Relaxed structures from a DFT study of gaseous RhCp(PMe3); name: (cyclopentadienyl)(trimethylphosphine)rhodium

They can include metastable forms and fragments. An ion may have rearranged or come apart. Learned potentials proposed many of the starting structures.

The neutral form of RhCp(PMe3) (8 C, 14 H, 1 P and 1 Rh atoms, triplet), relaxed in ωB97X-D3(BJ):
24
pbc="F F F"
Rh 0.583 -0.752 -0.788
C 1.521 -1.605 1.156
C 1.557 -2.601 0.138
C 2.382 -2.12 -0.926
C 2.857 -0.823 -0.556
C 2.326 -0.506 0.727
H 0.99 -1.681 2.105
H 1.06 -3.57 0.176
H 2.65 -2.669 -1.829
H 3.528 -0.196 -1.142
H 2.517 0.408 1.289
C -2.8 0.073 -0.303
P -1.08 0.688 -0.275
C -0.946 1.331 1.426
C -1.232 2.23 -1.242
H -3.056 -0.243 -1.325
H -3.515 0.843 0.029
H -2.879 -0.804 0.355
H -1.765 2.027 1.668
H 0.018 1.848 1.538
H -0.962 0.487 2.13
H -0.278 2.775 -1.205
H -2.037 2.877 -0.856
H -1.441 1.981 -2.293

The cation of RhCp(PMe3) (8 C, 14 H, 1 P and 1 Rh atoms, charge +1, doublet), relaxed in ωB97X-D3(BJ):
24
pbc="F F F"
Rh 1.224 -0.104 -0.412
C 1.534 -1.896 -1.756
C 2.65 -1.787 -0.869
C 2.195 -1.935 0.475
C 0.775 -1.999 0.441
C 0.361 -1.981 -0.962
H 1.572 -1.852 -2.844
H 3.69 -1.664 -1.175
H 2.818 -1.931 1.37
H 0.118 -2.142 1.299
H -0.658 -2.102 -1.328
C -2.187 0.16 0.123
P -0.631 1.079 0.224
C -0.548 1.669 1.935
C -0.91 2.57 -0.769
H -2.376 -0.136 -0.918
H -3.021 0.786 0.474
H -2.134 -0.743 0.747
H -1.449 2.248 2.189
H 0.337 2.308 2.068
H -0.465 0.811 2.618
H -0.037 3.235 -0.701
H -1.797 3.112 -0.407
H -1.062 2.295 -1.822

The anion of RhCp(PMe3) (8 C, 14 H, 1 P and 1 Rh atoms, charge -1, doublet), relaxed in ωB97X-D3(BJ):
24
pbc="F F F"
Rh 0.798 -0.37 -0.572
C 1.311 -2.158 0.887
C 1.49 -2.648 -0.439
C 2.526 -1.874 -1.041
C 3.038 -0.956 -0.066
C 2.276 -1.126 1.122
H 0.592 -2.535 1.617
H 0.927 -3.453 -0.913
H 2.911 -2.004 -2.055
H 3.867 -0.261 -0.208
H 2.41 -0.575 2.055
C -2.551 0.034 0.173
P -0.925 0.842 -0.212
C -0.925 2.024 1.219
C -1.53 2.016 -1.509
H -2.838 -0.596 -0.682
H -3.36 0.756 0.391
H -2.409 -0.628 1.042
H -1.881 2.566 1.341
H -0.106 2.745 1.074
H -0.709 1.454 2.136
H -0.724 2.726 -1.749
H -2.427 2.575 -1.188
H -1.763 1.446 -2.422
